Relaxed structures: Fm-3m Al(100) on I-42d AgGaS2(110)

16 cells of Al(100) on 3 of AgGaS2(110), with [010] along [1-10]; the film is strained by +1.9% and −2.8% in the plane and +0.8% along its normal. The learned potential PET-MAD placed the film on the substrate, for up to three pairs of terminations. DFT then relaxed up to 6 Å on each side of the interface, with the rest of the substrate held and the rest of the film rigid, and the same atoms of each slab alone.

The interface (Ag33Al96Ga33S66), relaxed in r2SCAN+rVV10:
228
Lattice="5.0131 6.375 0 -14.6668 6.375 0 0 0 48" pbc="T T F"
S -10.27 5.71 7.447
S -3.71 5.71 7.447
S 2.85 5.71 7.447
S 0.042 2.32 8.101
S -8.064 8.695 8.101
S -1.504 8.695 8.101
Ag -4.293 3.533 8.42
Ag 2.267 3.533 8.42
Ag -5.84 9.908 8.42
Ga -8.569 6.538 8.475
Ga -2.009 6.538 8.475
Ga 4.551 6.538 8.475
Ag -11.163 6.259 9.752
Ag -4.603 6.259 9.752
Ag 1.957 6.259 9.752
S -7.124 5.521 9.865
S -0.564 5.521 9.865
S -8.671 11.896 9.865
Ga -7.351 3.246 9.99
Ga -0.791 3.246 9.99
Ga -8.898 9.621 9.99
S -2.923 2.438 10.211
S -11.03 8.813 10.211
S -4.47 8.813 10.211
S 0.32 2.533 11.875
S -7.787 8.908 11.875
S -1.227 8.908 11.875
Ga -4.063 3.181 12.035
Ga 2.497 3.181 12.035
Ga -5.61 9.556 12.035
Ag -0.023 0.018 12.051
S -10.494 5.462 12.147
S -3.934 5.462 12.147
S 2.626 5.462 12.147
Ag -8.129 6.393 12.051
Ag -1.569 6.393 12.051
S -3.135 2.27 13.903
S -11.242 8.645 13.903
S -4.682 8.645 13.903
Ag -7.333 3.188 14.056
Ag -0.773 3.188 14.056
Ga -11.387 6.375 14.056
Ga -4.827 6.375 14.056
Ga 1.733 6.375 14.056
Ag -8.88 9.563 14.056
S -6.999 5.699 14.21
S -0.439 5.699 14.21
S -8.545 12.074 14.21
S -10.279 5.699 15.93
S -3.719 5.699 15.93
S 2.841 5.699 15.93
Ga 0 0 16.084
Ag -4.053 3.188 16.084
Ag 2.507 3.188 16.084
Ga -8.107 6.375 16.084
Ga -1.547 6.375 16.084
Ag -5.6 9.562 16.084
S 0.145 2.27 16.237
S -7.962 8.645 16.237
S -1.402 8.645 16.237
S -7.188 5.457 17.958
S -0.629 5.457 17.958
S -8.735 11.832 17.958
Ga -7.333 3.188 18.111
Ga -0.773 3.188 18.111
Ag -11.387 6.375 18.111
Ag -4.827 6.375 18.111
Ag 1.733 6.375 18.111
Ga -8.88 9.563 18.111
S -2.945 2.511 18.265
S -11.052 8.886 18.265
S -4.492 8.886 18.265
S 0.335 2.511 19.985
S -7.772 8.886 19.985
S -1.212 8.886 19.985
Ag 0 0 20.139
Ga -4.053 3.188 20.139
Ga 2.507 3.188 20.139
Ag -8.107 6.375 20.139
Ag -1.547 6.375 20.139
Ga -5.6 9.562 20.139
S -10.468 5.457 20.292
S -3.908 5.457 20.292
S 2.651 5.457 20.292
S -3.135 2.27 22.013
S -11.242 8.645 22.013
S -4.682 8.645 22.013
Ag -7.333 3.188 22.166
Ag -0.773 3.188 22.166
Ga -11.387 6.375 22.166
Ga -4.827 6.375 22.166
Ga 1.733 6.375 22.166
Ag -8.88 9.563 22.166
S -6.999 5.699 22.32
S -0.439 5.699 22.32
S -8.545 12.074 22.32
S 2.875 5.693 24.013
S -3.732 5.722 24.062
S -10.284 5.773 24.081
Ag -5.58 9.673 24.139
Ga 0.017 0.045 24.184
Ag -4.017 3.226 24.212
Ag 2.498 3.199 24.166
Ga -8.09 6.396 24.195
Ga -1.556 6.376 24.188
S 0.151 2.305 24.329
S -1.352 8.636 24.28
S -7.903 8.659 24.299
S -8.703 11.855 26.05
S -7.194 5.419 26.059
S -0.723 5.469 26.128
Ag 1.627 6.358 26.079
Ga -2.374 9.501 26.109
Ga -8.862 9.577 26.13
Ga -0.757 3.183 26.232
S -4.517 8.753 26.236
S -2.897 2.447 26.345
S -11.018 8.931 26.305
Ag -4.778 6.201 26.41
Ag -11.353 6.42 26.357
S 0.547 2.471 27.97
S -7.788 8.882 28.011
S -1.232 8.959 27.956
Ga -5.443 9.193 28.274
Ga -11.91 9.689 28.278
Ga -3.854 2.909 28.37
Ag -7.848 6.126 28.424
Ag -9.42 12.568 28.352
S -3.754 5.231 28.543
S -10.429 5.389 28.496
S 2.409 5.663 28.455
Ag -0.808 6.516 28.527
Al -8.164 9.974 30.278
Al -2.02 5.212 30.41
Al 0.78 5.548 30.383
Al -10.52 6.816 30.447
Al -2.239 8.079 30.434
Al 0.934 2.785 30.476
Al -7.545 4.473 30.534
Al -4.907 4.984 30.545
Al 3.643 6.059 30.476
Al -4.966 7.796 30.47
Al -10.847 9.465 30.547
Al -4.497 1.97 30.644
Al -1.793 2.46 30.574
Al -13.29 6.365 30.607
Al -5.34 10.479 30.597
Al -7.704 7.213 30.714
Al 2.309 4.427 32.45
Al -0.195 1.261 32.546
Al -6.06 3.225 32.514
Al -3.29 3.65 32.517
Al -0.491 4.04 32.542
Al -3.517 6.43 32.494
Al 2.042 7.175 32.494
Al -12.081 8.032 32.548
Al -6.553 8.858 32.529
Al -9.567 11.194 32.539
Al -11.832 5.248 32.56
Al -9.068 5.65 32.551
Al -0.772 6.786 32.559
Al -9.302 8.438 32.578
Al -3.772 9.216 32.553
Al -6.291 6.029 32.663
Al 3.564 6.017 34.548
Al -4.491 2.037 34.554
Al -1.743 2.447 34.584
Al 1.04 2.836 34.55
Al -7.54 4.44 34.62
Al -4.758 4.833 34.589
Al -2.003 5.242 34.579
Al 0.777 5.613 34.568
Al -13.355 6.424 34.605
Al -10.585 6.834 34.585
Al -7.808 7.237 34.628
Al -5.027 7.634 34.59
Al -2.258 8.032 34.588
Al -10.859 9.609 34.596
Al -8.079 10.011 34.599
Al -5.289 10.408 34.579
Al -0.209 1.247 36.636
Al -6.022 3.24 36.636
Al -3.249 3.638 36.636
Al -0.476 4.036 36.636
Al 2.298 4.435 36.636
Al -11.836 5.232 36.636
Al -9.062 5.63 36.636
Al -6.289 6.029 36.636
Al -3.516 6.427 36.636
Al -0.743 6.825 36.636
Al 2.031 7.224 36.636
Al -12.103 8.021 36.636
Al -9.329 8.419 36.636
Al -6.556 8.818 36.636
Al -3.783 9.216 36.636
Al -9.596 11.208 36.636
Al -4.503 2.043 38.658
Al -1.73 2.441 38.658
Al 1.043 2.84 38.658
Al -7.544 4.433 38.658
Al -4.77 4.832 38.658
Al -1.997 5.23 38.658
Al 0.776 5.629 38.658
Al 3.55 6.027 38.658
Al -13.357 6.426 38.658
Al -10.584 6.824 38.658
Al -7.81 7.222 38.658
Al -5.037 7.621 38.658
Al -2.264 8.019 38.658
Al -10.85 9.613 38.658
Al -8.077 10.011 38.658
Al -5.304 10.41 38.658
Al -0.209 1.246 40.699
Al -6.022 3.238 40.699
Al -3.249 3.637 40.699
Al -0.476 4.035 40.699
Al 2.298 4.434 40.699
Al -11.836 5.23 40.699
Al -9.062 5.629 40.699
Al -6.289 6.027 40.699
Al -3.516 6.426 40.699
Al -0.742 6.824 40.699
Al 2.031 7.223 40.699
Al -12.102 8.019 40.699
Al -9.329 8.418 40.699
Al -6.556 8.816 40.699
Al -3.783 9.215 40.699
Al -9.596 11.207 40.699

The strained slab of Fm-3m Al(100) alone (Al96), relaxed in r2SCAN+rVV10:
96
Lattice="5.0131 6.375 0 -14.6668 6.375 0 0 0 24" pbc="T T F"
Al -4.488 2.046 6.925
Al -1.714 2.444 6.925
Al 1.059 2.842 6.925
Al -7.528 4.436 6.925
Al -4.754 4.835 6.925
Al -1.981 5.233 6.925
Al 0.792 5.632 6.925
Al 3.565 6.03 6.925
Al -13.341 6.428 6.925
Al -10.568 6.827 6.925
Al -7.795 7.225 6.925
Al -5.021 7.624 6.925
Al -2.248 8.022 6.925
Al -10.835 9.616 6.925
Al -8.061 10.014 6.925
Al -5.288 10.413 6.925
Al -0.195 1.248 8.965
Al -6.009 3.241 8.965
Al -3.235 3.639 8.965
Al -0.462 4.037 8.965
Al 2.311 4.436 8.965
Al -11.822 5.233 8.965
Al -9.049 5.631 8.965
Al -6.275 6.03 8.965
Al -3.502 6.428 8.965
Al -0.729 6.827 8.965
Al 2.045 7.225 8.965
Al -12.089 8.022 8.965
Al -9.315 8.42 8.965
Al -6.542 8.819 8.965
Al -3.769 9.217 8.965
Al -9.582 11.209 8.965
Al -4.489 2.046 10.986
Al -1.715 2.444 10.986
Al 1.058 2.842 10.986
Al -7.529 4.436 10.986
Al -4.755 4.835 10.986
Al -1.982 5.233 10.986
Al 0.791 5.631 10.986
Al 3.565 6.03 10.986
Al -13.342 6.428 10.986
Al -10.569 6.827 10.986
Al -7.795 7.225 10.986
Al -5.022 7.624 10.986
Al -2.249 8.022 10.986
Al -10.835 9.616 10.986
Al -8.062 10.014 10.986
Al -5.289 10.413 10.986
Al -0.194 1.25 13.013
Al -6.008 3.242 13.013
Al -3.234 3.64 13.013
Al -0.461 4.039 13.013
Al 2.312 4.437 13.013
Al -11.821 5.234 13.013
Al -9.048 5.632 13.013
Al -6.274 6.031 13.013
Al -3.501 6.429 13.013
Al -0.728 6.828 13.013
Al 2.046 7.226 13.013
Al -12.088 8.023 13.013
Al -9.315 8.421 13.013
Al -6.541 8.82 13.013
Al -3.768 9.218 13.013
Al -9.581 11.21 13.013
Al -4.489 2.045 15.034
Al -1.715 2.443 15.034
Al 1.058 2.842 15.034
Al -7.529 4.436 15.034
Al -4.756 4.834 15.034
Al -1.982 5.232 15.034
Al 0.791 5.631 15.034
Al 3.564 6.029 15.034
Al -13.342 6.428 15.034
Al -10.569 6.826 15.034
Al -7.796 7.225 15.034
Al -5.022 7.623 15.034
Al -2.249 8.021 15.034
Al -10.836 9.615 15.034
Al -8.062 10.014 15.034
Al -5.289 10.412 15.034
Al -0.194 1.248 17.075
Al -6.008 3.24 17.075
Al -3.234 3.639 17.075
Al -0.461 4.037 17.075
Al 2.312 4.436 17.075
Al -11.821 5.233 17.075
Al -9.048 5.631 17.075
Al -6.274 6.029 17.075
Al -3.501 6.428 17.075
Al -0.728 6.826 17.075
Al 2.046 7.225 17.075
Al -12.088 8.022 17.075
Al -9.314 8.42 17.075
Al -6.541 8.819 17.075
Al -3.768 9.217 17.075
Al -9.581 11.209 17.075
